Relaxed structures from a DFT study of the gas-phase abstraction MoCl4 + CH3 → MoCl3 + CH3Cl

They can include metastable forms and fragments. Learned potentials proposed many of the starting structures.

A free molecule (3 Cl and 1 Mo atoms, quartet), relaxed in ωB97X-D3(BJ):
4
pbc="F F F"
Mo -0.001 0.001 -0.001
Cl 1.32 0.507 -1.733
Cl -2.144 0.64 0.004
Cl 0.824 -1.148 1.731

The products' complex (1 C, 4 Cl, 3 H and 1 Mo atoms, quartet), relaxed in ωB97X-D3(BJ):
9
pbc="F F F"
Mo 0.199 -0.641 -1.656
Cl -1.87 0.265 -1.428
Cl 0.208 -1.682 -3.666
Cl 1.002 1.162 0.057
Cl 0.902 -2.186 -0.148
C 0.022 0.817 1.514
H -1.031 0.928 1.231
H 0.25 -0.21 1.821
H 0.319 1.546 2.276
